Relaxed surfaces of Li2TaNbO6 (R3)

Miller indices refer to the conventional cell with roughly a = 5.2 Å, c = 14.0 Å. A slab's termination, or an adsorbate's site, needn't be the most stable one. Unless it was free, the lattice is the bulk crystal's, which may come from another functional.

A (11-20) slab (10 Li, 5 Nb, 30 O and 5 Ta atoms), relaxed in r2SCAN with the first 16 atoms held:
50
Lattice="5.476 0 0 0.6626 7.4771 0 0 0 28.4428" pbc="T T F"
O 2.787 7.137 12.293
O 0.661 1.933 12.584
O 4.325 4.747 12.665
O 1.584 4.755 13.22
O 3.402 1.931 13.292
O 5.529 7.134 13.597
Ta 5.251 1.618 14.225
Li 3.078 3.744 14.225
Nb 5.59 5.362 14.225
Li 3.365 7.454 14.225
O 5.193 3.399 14.86
O 1.256 1.008 15.232
O 3.73 5.672 15.151
O 3.991 1.016 15.787
O 0.995 5.67 15.859
O 2.46 3.395 16.164
O 1.292 1.543 7.582
O 1.67 4.904 8.163
O 5.328 7.173 8.398
Ta 5.53 1.457 8.809
O 4.96 3.374 8.969
Nb 5.692 5.328 9.036
Li 3.019 3.881 9.098
Li 3.459 7.413 9.167
O 3.68 5.614 9.977
O 1.228 0.938 10.161
O 3.955 1.109 10.549
O 0.937 5.631 10.729
O 2.382 3.416 10.997
Li 5.468 0.091 11.604
Nb 2.557 1.624 11.632
Ta 2.855 5.357 11.643
Li 0.412 3.744 11.838
Li 0.102 0.028 16.633
Nb 2.528 1.621 16.804
Ta 2.876 5.357 16.814
Li 5.756 3.8 16.854
O 2.711 7.142 17.457
O 0.593 1.883 17.72
O 4.297 4.826 17.879
O 1.596 4.687 18.331
O 3.356 1.867 18.459
Li 3.169 3.653 19.216
Li 2.67 0.163 19.344
Ta 5.355 1.575 19.415
O 5.276 7.14 19.466
Nb 5.838 5.199 19.645
O 4.977 3.406 20.041
O 1.36 1.164 20.289
O 1.475 5.31 20.949

A (10-10) slab (14 Li, 7 Nb, 42 O and 7 Ta atoms), relaxed in r2SCAN with the first 30 atoms held:
70
Lattice="5.1341 0 0 0 13.8132 0 0 0 24.1865" pbc="T T F"
O 3.493 6.206 10.417
O 1.633 13.115 10.414
Li 0 2.26 10.632
Ta 0 5.291 10.632
Li 0 9.219 10.632
Nb 0 12.207 10.632
O 3.202 1.602 10.678
O 1.939 8.51 10.673
O 1.562 3.906 10.808
O 3.573 10.811 10.8
O 4.2 3.906 11.896
O 0.926 10.811 11.899
Li 2.567 0.01 12.114
Nb 2.567 2.998 12.114
Li 2.567 6.864 12.114
Ta 2.567 9.895 12.114
O 0.635 6.206 12.16
O 4.506 13.115 12.155
O 1.006 1.602 12.282
O 4.129 8.51 12.29
O 3.493 1.602 13.382
O 1.633 8.51 13.378
Ta 0 0.686 13.596
O 1.939 3.906 13.637
Li 0 4.615 13.596
Nb 0 7.603 13.596
O 3.202 10.811 13.642
Li 0 11.469 13.596
O 3.573 6.206 13.764
O 1.562 13.115 13.772
O 4.953 10.906 6.478
O 0.379 3.994 6.668
Li 0.187 12.643 7.18
Li 0.075 5.897 7.364
O 3.61 1.547 7.599
O 1.123 8.197 7.638
Ta 0.013 9.732 7.8
O 1.83 13.175 7.835
Nb 4.962 2.839 7.888
O 3.496 6.57 7.859
O 3.521 9.204 8.547
O 1.137 1.89 8.839
Ta 2.608 0.538 8.982
Nb 2.453 7.52 8.956
O 4.333 3.937 9.243
O 1.044 6.044 9.207
O 0.696 10.741 9.204
Li 2.521 11.485 9.187
O 4.162 13.053 9.23
Li 2.594 4.726 9.38
Li 2.625 2.509 14.834
Li 2.492 9.436 14.852
O 0.946 6.401 14.999
O 4.196 13.322 15.018
O 0.809 1.716 15.052
O 4.305 8.631 15.051
O 4.021 3.898 15.279
Ta 2.623 5.474 15.288
O 1.096 10.795 15.289
Nb 2.515 12.39 15.296
Nb 0.196 3.021 16.291
Ta 4.922 9.914 16.291
O 1.682 4.102 16.544
O 3.406 6.375 16.596
O 3.449 11.013 16.563
O 1.727 13.278 16.588
Li 5.122 0.157 16.843
Li 5.119 7.061 16.926
O 4.732 1.964 17.568
O 0.401 8.852 17.579

A (11-20) slab (14 Li, 7 Nb, 42 O and 7 Ta atoms), relaxed in r2SCAN with the first 24 atoms held:
70
Lattice="5.476 0 0 0.6626 7.4771 0 0 0 33.5768" pbc="T T F"
Ta 5.251 1.618 14.225
Li 3.078 3.744 14.225
Nb 5.59 5.362 14.225
Li 3.365 7.454 14.225
O 5.193 3.399 14.86
O 1.256 1.008 15.232
O 3.73 5.672 15.151
O 3.991 1.016 15.787
O 0.995 5.67 15.859
O 2.46 3.395 16.164
Li 0.009 0.006 16.792
Nb 2.521 1.623 16.792
Li 5.772 3.716 16.792
Ta 2.844 5.356 16.792
O 2.787 7.137 17.427
O 0.661 1.933 17.718
O 4.325 4.747 17.799
O 3.402 1.931 18.426
O 1.584 4.755 18.354
O 5.529 7.134 18.731
Ta 5.251 1.618 19.359
Li 3.078 3.744 19.359
Nb 5.59 5.362 19.359
Li 3.365 7.454 19.359
O 1.397 1.488 7.673
O 1.666 4.896 8.141
O 5.34 7.174 8.384
Ta 5.547 1.442 8.819
O 4.972 3.354 8.941
Nb 5.693 5.322 9.023
Li 3.014 3.848 9.07
Li 3.426 7.437 9.093
O 3.682 5.601 9.948
O 1.185 0.92 10.214
O 3.937 1.113 10.529
O 0.944 5.622 10.71
O 2.373 3.401 10.982
Li 5.446 0.077 11.604
Nb 2.554 1.612 11.634
Ta 2.87 5.336 11.621
Li 0.423 3.74 11.831
O 2.824 7.113 12.278
O 0.644 1.946 12.594
O 4.34 4.708 12.629
O 1.589 4.743 13.205
O 3.399 1.936 13.295
O 5.521 7.133 13.574
O 5.184 3.388 20.017
O 3.718 5.675 20.289
O 1.258 0.985 20.361
O 4.009 0.971 20.929
O 0.971 5.667 21.009
O 2.472 3.387 21.312
Li 0.106 0.022 21.772
Nb 2.541 1.604 21.934
Li 5.751 3.796 21.997
Ta 2.871 5.352 21.952
O 2.707 7.138 22.597
O 0.604 1.878 22.853
O 4.291 4.826 23.021
O 1.593 4.68 23.47
O 3.365 1.857 23.586
Li 3.17 3.641 24.348
Li 2.677 0.157 24.478
Ta 5.366 1.569 24.548
O 5.282 7.137 24.604
Nb 5.837 5.193 24.784
O 4.979 3.396 25.175
O 1.371 1.162 25.423
O 1.472 5.306 26.089

A (10-10) slab (22 Li, 11 Nb, 66 O and 11 Ta atoms), relaxed in r2SCAN with the first 46 atoms held:
110
Lattice="5.1341 0 0 0 13.8132 0 0 0 30.1148" pbc="T T F"
Li 2.567 0.01 12.114
Nb 2.567 2.998 12.114
Li 2.567 6.864 12.114
Ta 2.567 9.895 12.114
O 0.635 6.206 12.16
O 4.506 13.115 12.155
O 1.006 1.602 12.282
O 4.129 8.51 12.29
O 3.493 1.602 13.382
O 1.633 8.51 13.378
Ta 0 0.686 13.596
O 1.939 3.906 13.637
Li 0 4.615 13.596
Nb 0 7.603 13.596
O 3.202 10.811 13.642
Li 0 11.469 13.596
O 3.573 6.206 13.764
O 1.562 13.115 13.772
O 0.926 6.206 14.864
O 4.2 13.115 14.86
O 0.635 1.602 15.125
Li 2.567 2.26 15.078
Ta 2.567 5.291 15.078
O 4.506 8.51 15.119
Li 2.567 9.219 15.078
Nb 2.567 12.207 15.078
O 1.006 10.811 15.246
O 4.129 3.906 15.254
O 1.633 3.906 16.342
O 3.493 10.811 16.346
Li 0 0.01 16.56
Nb 0 2.998 16.56
O 3.202 6.206 16.607
Li 0 6.864 16.56
Ta 0 9.895 16.56
O 1.939 13.115 16.601
O 3.573 1.602 16.728
O 1.562 8.51 16.736
O 0.926 1.602 17.828
O 4.2 8.51 17.825
Ta 2.567 0.686 18.042
Li 2.567 4.615 18.042
Nb 2.567 7.603 18.042
Li 2.567 11.469 18.042
O 4.506 3.906 18.083
O 0.635 10.811 18.089
O 4.974 10.905 6.501
O 0.364 3.986 6.753
Li 0.227 12.636 7.138
Li 0.038 5.935 7.421
O 3.563 1.575 7.621
O 0.975 8.174 7.678
Ta 5.044 9.741 7.841
O 1.845 13.137 7.849
O 3.463 6.67 7.865
Nb 4.915 2.851 7.973
O 3.325 9.346 8.464
O 1.084 1.856 8.892
Ta 2.582 0.528 8.987
Nb 2.375 7.57 8.952
Li 2.527 11.329 9.129
O 1.027 6.056 9.249
O 0.64 10.733 9.241
O 4.252 3.998 9.276
O 4.176 13.097 9.256
Li 2.517 4.767 9.415
O 3.484 6.34 10.433
O 1.653 13.155 10.466
Nb 0.016 12.246 10.641
O 3.204 1.632 10.663
Ta 5.057 5.329 10.674
O 1.929 8.544 10.672
Li 5.101 2.254 10.805
O 1.499 3.925 10.836
O 3.588 10.844 10.829
Li 0.104 9.354 10.897
O 4.203 3.968 11.931
O 0.919 10.834 11.923
O 1.019 6.154 18.197
O 4.105 13.063 18.204
O 3.542 6.204 19.303
O 1.58 13.12 19.295
Li 0.063 2.229 19.484
Ta 0.028 5.191 19.496
Li 5.068 9.169 19.49
Nb 5.104 12.102 19.497
O 3.251 1.56 19.565
O 1.881 8.468 19.564
O 1.518 3.858 19.723
O 3.609 10.761 19.719
Li 2.628 7.038 20.741
Li 2.484 0.15 20.751
O 0.974 10.984 20.94
O 4.16 4.09 20.953
O 0.823 6.253 20.981
O 4.288 13.167 20.977
O 1.104 1.536 21.191
O 4.008 8.449 21.181
Nb 2.519 3.124 21.261
Ta 2.615 10.02 21.254
Ta 4.92 0.651 22.181
Nb 0.192 7.566 22.185
O 3.458 1.768 22.489
O 1.713 4.006 22.54
O 1.667 8.667 22.471
O 3.418 10.911 22.551
Li 5.111 4.727 22.755
Li 5.131 11.634 22.826
O 4.705 6.53 23.465
O 0.421 13.423 23.473

A (01-12) slab (4 Li, 2 Nb, 12 O and 2 Ta atoms), relaxed in RPBE with the first 10 atoms held:
20
Lattice="5.2489 0 0 0 5.5951 0 0 0 21.5104" pbc="T T F"
O 1.383 1.441 6.129
O 1.242 4.241 6.127
Nb 2.515 0.091 6.825
Ta 0.098 2.885 6.828
O 4.061 1.252 6.871
O 3.809 4.042 6.901
O 2.008 0.049 8.613
O 0.626 2.84 8.612
Li 2.624 3.427 8.947
Li 0 0.695 8.989
O 3.651 1.959 10.029
O 4.222 4.759 10.04
Ta 2.622 0.489 10.693
Nb 0 3.301 10.708
O 0.944 1.381 10.974
O 1.68 4.186 10.975
O 3.237 0.347 12.438
O 4.641 3.144 12.431
Li 4.911 1.213 12.527
Li 2.964 4.032 12.555

A (01-12) slab with H added as an adsorbate (1 H, 4 Li, 2 Nb, 12 O and 2 Ta atoms, net moment 0.8 μB), relaxed in RPBE with the first 10 atoms held:
21
Lattice="5.2489 0 0 0 5.5951 0 0 0 21.5104" pbc="T T F"
Li 4.905 1.173 6.529
Li 2.974 3.988 6.506
O 3.231 0.297 6.626
O 4.647 3.093 6.639
O 0.968 1.345 8.078
O 1.649 4.151 8.081
Ta 2.624 0.45 8.376
Nb 0 3.259 8.369
O 3.655 1.932 8.989
O 4.216 4.729 8.978
Li 2.585 3.442 9.847
Li 5.234 0.673 9.949
O 0.7 2.843 10.473
O 2.01 5.541 10.469
O 4.161 1.248 12.014
Nb 2.656 0.001 12.214
Ta 0.153 2.707 12.241
O 3.906 4.053 12.427
O 1.482 1.477 12.965
O 1.203 4.303 13.229
H 0.536 4.944 13.53

A (01-12) slab with H added as an adsorbate (1 H, 4 Li, 2 Nb, 12 O and 2 Ta atoms, net moment 0.8 μB), relaxed in RPBE with the first 10 atoms held:
21
Lattice="5.2489 0 0 0 5.5951 0 0 0 21.5104" pbc="T T F"
O 1.383 1.441 6.129
O 1.242 4.241 6.127
Nb 2.515 0.091 6.825
Ta 0.098 2.885 6.828
O 4.061 1.252 6.871
O 3.809 4.042 6.901
O 2.008 0.049 8.613
O 0.626 2.84 8.612
Li 2.624 3.427 8.947
Li 0 0.695 8.989
O 4.258 4.834 10.009
O 3.655 1.971 10.069
Ta 2.692 0.339 10.591
Nb 5.235 3.241 10.706
O 1.68 4.253 10.958
O 1.165 1.517 11.19
Li 2.623 2.842 11.865
O 4.465 3.185 12.396
O 3.458 0.31 12.512
Li 5.064 1.327 12.631
H 3.764 4.991 12.711

A (01-12) slab (4 Li, 2 Nb, 12 O and 2 Ta atoms), relaxed in RPBE with the first 10 atoms held:
20
Lattice="5.2489 0 0 0 5.5951 0 0 0 21.5104" pbc="T T F"
Li 4.905 1.173 6.529
Li 2.974 3.988 6.506
O 3.231 0.297 6.626
O 4.647 3.093 6.639
O 0.968 1.345 8.078
O 1.649 4.151 8.081
Ta 2.624 0.45 8.376
Nb 0 3.259 8.369
O 3.655 1.932 8.989
O 4.216 4.729 8.978
Li 5.236 0.674 9.97
Li 2.695 3.414 10.128
O 1.963 0.01 10.447
O 0.649 2.777 10.46
O 3.778 3.99 12.087
Nb 2.482 0.048 12.228
O 4.015 1.212 12.197
Ta 0.08 2.838 12.227
O 1.339 1.384 12.934
O 1.212 4.191 12.944

A (10-10) slab (10 Li, 5 Nb, 30 O and 5 Ta atoms), relaxed in r2SCAN with the first 14 atoms held:
50
Lattice="5.1363 0 0 0 13.8402 0 0 0 21.1994" pbc="T T F"
O 1 6.215 8.136
O 4.134 13.14 8.141
O 3.488 6.215 9.259
O 1.646 13.14 9.255
O 3.216 1.602 9.508
Li 0 2.273 9.462
Ta 0 5.3 9.462
O 1.925 8.527 9.509
Li 0 9.241 9.462
Nb 0 12.229 9.462
O 1.565 3.913 9.623
O 3.568 10.829 9.619
O 4.214 3.913 10.737
O 0.92 10.829 10.742
O 5.061 10.936 5.169
O 0.402 4.015 5.507
Li 0.648 12.593 5.512
Li 5.124 5.956 6.268
O 3.555 1.641 6.422
O 0.959 8.263 6.476
Ta 5.043 9.836 6.574
O 1.909 13.196 6.641
Nb 4.959 2.869 6.724
O 3.441 6.706 6.724
O 3.332 9.418 7.208
O 1.078 1.859 7.681
Ta 2.624 0.573 7.805
Nb 2.348 7.679 7.761
O 4.359 4.029 8.044
O 0.614 10.797 8.001
Li 2.519 11.437 8.043
Li 2.599 4.804 8.271
Li 2.53 0.23 10.631
Li 2.619 7.145 10.619
O 0.798 6.286 10.925
O 4.323 13.203 10.923
Nb 2.534 3.078 11.096
O 4.049 8.498 11.109
Ta 2.616 10.037 11.114
O 1.104 1.525 11.156
Ta 4.923 0.661 12.165
Nb 0.208 7.621 12.152
O 3.458 1.741 12.442
O 1.784 4.008 12.404
O 1.719 8.645 12.413
O 3.318 10.973 12.462
Li 0.115 4.754 12.778
Li 4.831 11.723 13.188
O 4.776 6.565 13.445
O 0.309 13.474 13.527

A (10-10) slab (10 Li, 5 Nb, 30 O and 5 Ta atoms), relaxed in r2SCAN with the first 20 atoms held:
50
Lattice="5.1363 0 0 0 13.8402 0 0 0 21.1994" pbc="T T F"
O 5.061 10.936 5.171
O 0.402 4.015 5.509
Li 0.648 12.593 5.514
Li 5.124 5.956 6.27
O 3.555 1.641 6.424
O 0.959 8.263 6.478
Ta 5.043 9.836 6.576
O 1.909 13.196 6.642
Nb 4.959 2.869 6.725
O 3.441 6.706 6.726
O 3.332 9.418 7.209
O 1.078 1.859 7.682
Ta 2.624 0.573 7.807
Nb 2.348 7.679 7.762
O 4.359 4.029 8.045
O 0.614 10.797 8.003
Li 2.519 11.437 8.044
O 1 6.215 8.138
O 4.134 13.14 8.142
Li 2.599 4.804 8.273
O 1.58 13.229 9.245
O 3.551 6.346 9.261
O 3.29 1.624 9.444
Nb 5.127 12.214 9.45
Li 0.103 2.203 9.505
Ta 5.097 5.3 9.492
O 1.938 8.583 9.483
O 1.487 3.923 9.628
Li 0.156 9.448 9.701
O 3.643 10.867 9.687
Li 2.564 0.263 10.583
Li 2.629 7.22 10.593
O 0.996 10.968 10.742
O 4.166 4.169 10.879
O 0.853 6.327 10.911
O 4.321 13.237 10.93
O 1.152 1.536 11.139
Nb 2.531 3.134 11.098
O 4.076 8.555 11.164
Ta 2.645 10.076 11.169
Ta 4.948 0.691 12.142
Nb 0.231 7.614 12.151
O 3.523 1.839 12.393
O 1.698 3.969 12.403
O 1.704 8.71 12.415
O 3.348 11.007 12.514
Li 0 4.739 12.721
Li 4.842 11.788 13.25
O 4.773 6.561 13.435
O 0.317 13.538 13.535

A (10-10) slab (10 Li, 5 Nb, 30 O and 5 Ta atoms), relaxed in r2SCAN with the first 20 atoms held:
50
Lattice="5.1363 0 0 0 13.8402 0 0 0 21.1994" pbc="T T F"
O 0.309 13.474 5.171
O 4.776 6.565 5.252
Li 4.831 11.723 5.51
Li 0.115 4.754 5.919
O 3.318 10.973 6.235
O 3.458 1.741 6.256
O 1.784 4.008 6.294
O 1.719 8.645 6.285
Ta 4.923 0.661 6.532
Nb 0.208 7.621 6.546
O 1.104 1.525 7.542
Nb 2.534 3.078 7.602
O 4.049 8.498 7.588
Ta 2.616 10.037 7.584
O 0.798 6.286 7.773
O 4.323 13.203 7.774
O 4.214 3.913 7.96
O 0.92 10.829 7.956
Li 2.53 0.23 8.066
Li 2.619 7.145 8.079
Li 0.12 9.386 9.017
Li 0.019 2.212 9.122
O 1.51 3.87 9.06
O 3.581 10.826 9.054
Ta 5.1 5.234 9.212
O 3.253 1.53 9.281
O 1.893 8.48 9.251
Nb 5.104 12.169 9.254
O 3.566 6.283 9.408
O 1.566 13.161 9.433
Li 2.56 4.782 10.421
O 4.291 4.004 10.625
O 1.049 6.023 10.631
O 4.139 13.084 10.556
O 0.582 10.726 10.668
Li 2.492 11.342 10.777
Ta 2.581 0.495 10.904
O 1.026 1.762 11.013
Nb 2.291 7.606 10.963
O 3.237 9.409 11.532
Nb 4.88 2.789 11.92
O 3.45 6.689 11.973
O 1.947 13.033 12.043
Ta 4.987 9.749 12.088
O 0.887 8.164 12.219
O 3.486 1.576 12.296
Li 5.108 5.868 12.407
O 0.331 3.895 13.16
Li 0.745 12.448 13.236
O 5.062 10.828 13.502

A (10-10) slab with H added as an adsorbate (1 H, 10 Li, 5 Nb, 30 O and 5 Ta atoms, net moment 1 μB), relaxed in r2SCAN with the first 20 atoms held:
51
Lattice="5.1363 0 0 0 13.8402 0 0 0 21.1994" pbc="T T F"
O 5.061 10.936 5.171
O 0.402 4.015 5.509
Li 0.648 12.593 5.514
Li 5.124 5.956 6.27
O 3.555 1.641 6.424
O 0.959 8.263 6.478
Ta 5.043 9.836 6.576
O 1.909 13.196 6.642
Nb 4.959 2.869 6.725
O 3.441 6.706 6.726
O 3.332 9.418 7.209
O 1.078 1.859 7.682
Ta 2.624 0.573 7.807
Nb 2.348 7.679 7.762
O 4.359 4.029 8.045
O 0.614 10.797 8.003
Li 2.519 11.437 8.044
O 1 6.215 8.138
O 4.134 13.14 8.142
Li 2.599 4.804 8.273
O 3.54 6.334 9.235
O 1.604 13.255 9.272
O 3.283 1.661 9.523
Li 0.103 2.116 9.479
Ta 5.089 5.313 9.491
O 1.967 8.567 9.508
Nb 0.038 12.209 9.488
O 1.498 3.947 9.634
Li 0.341 9.556 9.593
O 3.766 10.716 9.8
Li 2.511 7.066 10.546
Li 2.667 0.184 10.589
O 4.167 4.189 10.891
O 0.782 6.361 10.941
O 1.108 10.966 10.874
Nb 2.576 3.102 11.021
O 1.136 1.471 11.121
O 4.378 13.189 11.15
Ta 2.687 9.947 11.205
O 3.654 8.161 11.553
Ta 5.033 0.688 12.217
Nb 0.095 7.502 12.312
O 3.629 1.831 12.402
O 1.694 3.788 12.399
O 1.234 8.948 12.552
Li 0.227 10.736 12.608
O 3.52 10.74 12.574
Li 0.052 4.599 12.743
O 4.947 6.349 13.617
O 0.603 13.794 13.832
H 1.255 0.253 14.466

A (10-10) slab with H added as an adsorbate (1 H, 10 Li, 5 Nb, 30 O and 5 Ta atoms, net moment 1 μB), relaxed in r2SCAN with the first 20 atoms held:
51
Lattice="5.1363 0 0 0 13.8402 0 0 0 21.1994" pbc="T T F"
O 5.061 10.936 5.171
O 0.402 4.015 5.509
Li 0.648 12.593 5.514
Li 5.124 5.956 6.27
O 3.555 1.641 6.424
O 0.959 8.263 6.478
Ta 5.043 9.836 6.576
O 1.909 13.196 6.642
Nb 4.959 2.869 6.725
O 3.441 6.706 6.726
O 3.332 9.418 7.209
O 1.078 1.859 7.682
Ta 2.624 0.573 7.807
Nb 2.348 7.679 7.762
O 4.359 4.029 8.045
O 0.614 10.797 8.003
Li 2.519 11.437 8.044
O 1 6.215 8.138
O 4.134 13.14 8.142
Li 2.599 4.804 8.273
Li 0.045 1.075 9.208
O 3.568 6.319 9.278
O 1.505 13.412 9.255
O 3.332 1.629 9.509
Ta 5.092 5.269 9.472
O 1.955 8.558 9.499
Nb 0.034 12.131 9.489
O 1.581 3.929 9.608
Li 0.172 9.372 9.774
O 3.631 10.847 9.756
Li 2.753 0.072 10.559
Li 2.635 7.184 10.606
Nb 2.616 3.075 10.912
O 4.237 4.125 10.885
O 0.885 6.26 10.908
O 0.994 10.922 10.928
O 4.512 13.383 11.052
O 4.091 8.464 11.215
Ta 2.674 10.01 11.229
O 1.651 1.27 11.527
Nb 0.252 7.501 12.187
Ta 0.147 0.595 12.371
O 1.819 3.728 12.371
O 1.713 8.617 12.45
O 3.443 10.921 12.546
Li 0.129 4.558 12.647
O 4.052 2.04 12.829
Li 0.067 11.515 12.753
H 3.402 2.149 13.529
O 4.849 6.395 13.451
O 0.591 13.238 13.584

A (10-10) slab with H added as an adsorbate (1 H, 10 Li, 5 Nb, 30 O and 5 Ta atoms, net moment 1 μB), relaxed in r2SCAN with the first 20 atoms held:
51
Lattice="5.1363 0 0 0 13.8402 0 0 0 21.1994" pbc="T T F"
O 5.061 10.936 5.171
O 0.402 4.015 5.509
Li 0.648 12.593 5.514
Li 5.124 5.956 6.27
O 3.555 1.641 6.424
O 0.959 8.263 6.478
Ta 5.043 9.836 6.576
O 1.909 13.196 6.642
Nb 4.959 2.869 6.725
O 3.441 6.706 6.726
O 3.332 9.418 7.209
O 1.078 1.859 7.682
Ta 2.624 0.573 7.807
Nb 2.348 7.679 7.762
O 4.359 4.029 8.045
O 0.614 10.797 8.003
Li 2.519 11.437 8.044
O 1 6.215 8.138
O 4.134 13.14 8.142
Li 2.599 4.804 8.273
O 3.567 6.388 9.277
O 1.624 13.235 9.257
O 3.326 1.614 9.432
Nb 0.012 12.235 9.394
Li 0.111 2.239 9.501
Ta 5.096 5.306 9.482
O 1.501 3.939 9.641
O 1.825 8.646 9.65
Li 5.098 9.431 9.72
O 3.576 10.863 9.753
Li 2.589 0.278 10.592
Li 2.601 7.105 10.63
O 0.899 10.975 10.843
O 4.17 4.173 10.88
O 0.839 6.324 10.949
Ta 2.481 9.934 10.992
O 4.331 13.189 10.965
O 1.153 1.552 11.096
Nb 2.538 3.136 11.114
O 4 8.493 11.173
Ta 4.972 0.695 12.116
Nb 0.191 7.612 12.176
O 3.518 1.821 12.393
O 1.71 3.971 12.421
O 1.609 8.784 12.506
Li 5.037 11.771 12.512
O 3.372 10.852 12.562
Li 0.004 4.736 12.685
O 4.72 6.56 13.448
H 3.02 10.592 13.419
O 0.424 13.466 13.414

A (10-10) slab with H added as an adsorbate (1 H, 10 Li, 5 Nb, 30 O and 5 Ta atoms, net moment 1 μB), relaxed in r2SCAN with the first 20 atoms held:
51
Lattice="5.1363 0 0 0 13.8402 0 0 0 21.1994" pbc="T T F"
O 0.309 13.474 5.171
O 4.776 6.565 5.252
Li 4.831 11.723 5.51
Li 0.115 4.754 5.919
O 3.318 10.973 6.235
O 3.458 1.741 6.256
O 1.784 4.008 6.294
O 1.719 8.645 6.285
Ta 4.923 0.661 6.532
Nb 0.208 7.621 6.546
O 1.104 1.525 7.542
Nb 2.534 3.078 7.602
O 4.049 8.498 7.588
Ta 2.616 10.037 7.584
O 0.798 6.286 7.773
O 4.323 13.203 7.774
O 4.214 3.913 7.96
O 0.92 10.829 7.956
Li 2.53 0.23 8.066
Li 2.619 7.145 8.079
Li 0.11 9.352 9.042
Li 0.095 2.291 9.122
O 1.525 3.842 9.068
O 3.55 10.807 9.062
Ta 5.099 5.233 9.22
O 3.36 1.521 9.321
O 1.872 8.449 9.277
Nb 5.102 12.11 9.272
O 3.562 6.247 9.395
O 1.614 13.257 9.592
Li 2.579 4.777 10.456
O 4.32 3.951 10.619
O 1.033 6.011 10.651
O 0.594 10.663 10.701
Li 2.506 11.134 10.688
Ta 2.668 0.517 10.784
O 4.163 12.994 10.753
Nb 2.251 7.606 11.006
O 1.177 1.839 11.083
O 3.235 9.382 11.509
Nb 4.941 2.781 11.956
O 3.436 6.663 11.964
Ta 4.958 9.746 12.126
O 3.635 1.47 12.308
O 0.904 8.17 12.312
O 1.832 13.135 12.27
Li 5.087 5.856 12.449
Li 0.023 12.678 12.468
H 2.275 13.166 13.123
O 0.298 3.931 13.201
O 4.881 11 13.385

A (10-10) slab (10 Li, 5 Nb, 30 O and 5 Ta atoms), relaxed in r2SCAN with the first 20 atoms held:
50
Lattice="5.1363 0 0 0 13.8402 0 0 0 21.1994" pbc="T T F"
O 0.309 13.474 5.171
O 4.776 6.565 5.252
Li 4.831 11.723 5.51
Li 0.115 4.754 5.919
O 3.318 10.973 6.235
O 3.458 1.741 6.256
O 1.784 4.008 6.294
O 1.719 8.645 6.285
Ta 4.923 0.661 6.532
Nb 0.208 7.621 6.546
O 1.104 1.525 7.542
Nb 2.534 3.078 7.602
O 4.049 8.498 7.588
Ta 2.616 10.037 7.584
O 0.798 6.286 7.773
O 4.323 13.203 7.774
O 4.214 3.913 7.96
O 0.92 10.829 7.956
Li 2.53 0.23 8.066
Li 2.619 7.145 8.079
Li 0.119 9.384 9.018
O 3.576 10.839 9.046
Li 0.014 2.251 9.112
O 1.514 3.867 9.059
Ta 5.102 5.237 9.216
O 1.883 8.473 9.246
Nb 5.12 12.169 9.239
O 3.272 1.511 9.269
O 3.564 6.271 9.402
O 1.576 13.156 9.413
Li 2.566 4.784 10.428
O 4.3 3.979 10.617
O 1.043 6.024 10.636
O 0.585 10.711 10.638
O 4.187 13.046 10.634
Li 2.487 11.344 10.793
Ta 2.622 0.5 10.91
O 1.109 1.814 11.049
Nb 2.281 7.617 10.971
O 3.238 9.406 11.483
Nb 4.925 2.807 11.934
O 3.454 6.698 11.965
O 1.883 13.059 11.989
Ta 4.975 9.756 12.067
O 3.583 1.521 12.301
O 0.906 8.178 12.25
Li 5.12 5.912 12.432
Li 0.22 12.658 12.659
O 0.341 3.94 13.163
O 4.953 10.944 13.378
